Relaxed crystal structures

Mg18Zn8WO27 (R-3m), relaxed in r2SCAN:
{"group": "R-3m", "cell": {"a": 9.026, "c": 22.125}, "sites": [["Mg", "18h", 0.1109, 0.8891, 0.2222], ["Mg", "18h", 0.1108, 0.8892, 0.555], ["Mg", "18h", 0.1122, 0.8878, 0.8872], ["Zn", "6c", 0, 0, 0.3333], ["Zn", "18f", 0.3389, 0, 0], ["W", "3a", 0, 0, 0], ["O", "3b", 0, 0, 0.5], ["O", "6c", 0, 0, 0.1672], ["O", "18g", 0.3332, 0, 0.5], ["O", "18h", 0.1096, 0.8904, 0.0585], ["O", "18h", 0.111, 0.889, 0.3915], ["O", "18h", 0.1118, 0.8882, 0.7239]]}

Mg18Zn8MnO27 (R-3m), relaxed in r2SCAN:
{"group": "R-3m", "cell": {"a": 8.984, "c": 21.975}, "sites": [["Mg", "18h", 0.1112, 0.8888, 0.222], ["Mg", "18h", 0.111, 0.889, 0.5552], ["Mg", "18h", 0.1114, 0.8886, 0.8882], ["Zn", "6c", 0, 0, 0.3335], ["Zn", "18f", 0.334, 0, 0], ["Mn", "3a", 0, 0, 0], ["O", "3b", 0, 0, 0.5], ["O", "6c", 0, 0, 0.1669], ["O", "18g", 0.3334, 0, 0.5], ["O", "18h", 0.1111, 0.8889, 0.3905], ["O", "18h", 0.1112, 0.8888, 0.7238], ["O", "18h", 0.1126, 0.8874, 0.0583]]}

Mg18Zn8FeO27 (C2/m), relaxed in r2SCAN:
{"group": "C2/m", "cell": {"a": 15.489, "b": 8.993, "c": 8.984, "beta": 125.34}, "sites": [["Mg", "4i", 0.0002, 0, 0.6665], ["Mg", "4i", 0.3333, 0, 0.0005], ["Mg", "4i", 0.3326, 0, 0.3317], ["Mg", "8j", 0.0001, 0.3339, 0.6655], ["Mg", "8j", 0.1665, 0.1667, 0.667], ["Mg", "8j", 0.1665, 0.1676, 0.9981], ["Zn", "4g", 0, 0.3328, 0], ["Zn", "4i", 0.3335, 0, 0.6668], ["Zn", "8j", 0.1661, 0.1676, 0.3335], ["Fe", "2a", 0, 0, 0], ["O", "2d", 0, 0.5, 0.5], ["O", "4h", 0, 0.1669, 0.5], ["O", "4i", 0.1653, 0, 0.1603], ["O", "4i", 0.1653, 0, 0.5019], ["O", "4i", 0.1667, 0, 0.833], ["O", "4i", 0.4987, 0, 0.1694], ["O", "8j", 0.0015, 0.1696, 0.828], ["O", "8j", 0.1662, 0.334, 0.5039], ["O", "8j", 0.1673, 0.3339, 0.8335], ["O", "8j", 0.168, 0.3332, 0.1644]]}

Mg17Zn9NiO27 (R3m), relaxed in r2SCAN:
{"group": "R3m", "cell": {"a": 8.968, "c": 21.918}, "sites": [["Mg", "3a", 0, 0, 0], ["Mg", "3a", 0, 0, 0.3333], ["Mg", "9b", 0.1108, 0.8892, 0.2226], ["Mg", "9b", 0.1109, 0.8891, 0.5563], ["Mg", "9b", 0.1111, 0.8889, 0.8895], ["Mg", "18c", 0.001, 0.3342, 0.3334], ["Zn", "9b", 0.2223, 0.7777, 0.1114], ["Zn", "9b", 0.2226, 0.7774, 0.4445], ["Zn", "9b", 0.2225, 0.7775, 0.7782], ["Ni", "3a", 0, 0, 0.6657], ["O", "3a", 0, 0, 0.1687], ["O", "3a", 0, 0, 0.502], ["O", "3a", 0, 0, 0.8354], ["O", "9b", 0.111, 0.889, 0.0542], ["O", "9b", 0.1112, 0.8888, 0.3874], ["O", "9b", 0.111, 0.889, 0.7209], ["O", "9b", 0.2216, 0.7784, 0.2776], ["O", "9b", 0.2221, 0.7779, 0.6114], ["O", "9b", 0.2222, 0.7778, 0.9447], ["O", "18c", 0.0002, 0.3335, 0.8352]]}

CuMg17Zn9O27 (Cm), relaxed in r2SCAN:
{"group": "Cm", "cell": {"a": 15.564, "b": 8.944, "c": 8.933, "beta": 124.88}, "sites": [["Cu", "2a", 0, 0, 0], ["Mg", "2a", 0.0013, 0, 0.3308], ["Mg", "2a", 0.3343, 0, 0.6658], ["Mg", "2a", 0.3349, 0, 0.9985], ["Mg", "2a", 0.6649, 0, 0.6619], ["Mg", "2a", 0.667, 0, 0.3313], ["Mg", "4b", 0.0006, 0.3321, 0.9983], ["Mg", "4b", 0.0013, 0.3329, 0.331], ["Mg", "4b", 0.1677, 0.1664, 0.6646], ["Mg", "4b", 0.1687, 0.1654, 0.3317], ["Mg", "4b", 0.3332, 0.3351, 0.9953], ["Mg", "4b", 0.333, 0.3356, 0.6663], ["Zn", "2a", 0.0009, 0, 0.6655], ["Zn", "2a", 0.3375, 0, 0.3345], ["Zn", "2a", 0.6674, 0, 0.9985], ["Zn", "4b", 0.0007, 0.3328, 0.6649], ["Zn", "4b", 0.1686, 0.1647, 0.001], ["Zn", "4b", 0.3343, 0.3333, 0.3316], ["O", "2a", 0.168, 0, 0.498], ["O", "2a", 0.1698, 0, 0.8309], ["O", "2a", 0.1781, 0, 0.178], ["O", "2a", 0.4988, 0, 0.8328], ["O", "2a", 0.501, 0, 0.1643], ["O", "2a", 0.5022, 0, 0.4957], ["O", "2a", 0.8233, 0, 0.8213], ["O", "2a", 0.8319, 0, 0.4992], ["O", "2a", 0.8361, 0, 0.1634], ["O", "4b", 0.0013, 0.164, 0.1633], ["O", "4b", 0.0031, 0.1661, 0.4975], ["O", "4b", 0.1658, 0.3321, 0.4954], ["O", "4b", 0.1655, 0.3329, 0.1659], ["O", "4b", 0.1667, 0.3319, 0.8295], ["O", "4b", 0.3341, 0.1672, 0.8317], ["O", "4b", 0.3349, 0.169, 0.5043], ["O", "4b", 0.3382, 0.1689, 0.1638], ["O", "4b", 0.4989, 0.3379, 0.837]]}

Mg17Zn9RuO27 (R3m), relaxed in r2SCAN:
{"group": "R3m", "cell": {"a": 8.982, "c": 21.958}, "sites": [["Mg", "3a", 0, 0, 0], ["Mg", "3a", 0, 0, 0.3332], ["Mg", "9b", 0.1105, 0.8895, 0.2224], ["Mg", "9b", 0.1109, 0.8891, 0.5562], ["Mg", "9b", 0.1113, 0.8887, 0.8894], ["Mg", "18c", 0.0008, 0.3339, 0.3333], ["Zn", "9b", 0.2222, 0.7778, 0.1113], ["Zn", "9b", 0.2222, 0.7778, 0.445], ["Zn", "9b", 0.223, 0.777, 0.7784], ["Ru", "3a", 0, 0, 0.6651], ["O", "3a", 0, 0, 0.1687], ["O", "3a", 0, 0, 0.502], ["O", "3a", 0, 0, 0.8354], ["O", "9b", 0.111, 0.889, 0.0542], ["O", "9b", 0.1113, 0.8887, 0.3874], ["O", "9b", 0.1132, 0.8868, 0.7221], ["O", "9b", 0.2186, 0.7814, 0.2761], ["O", "9b", 0.2219, 0.7781, 0.6114], ["O", "9b", 0.2222, 0.7778, 0.9446], ["O", "18c", 0.0004, 0.3336, 0.8351]]}
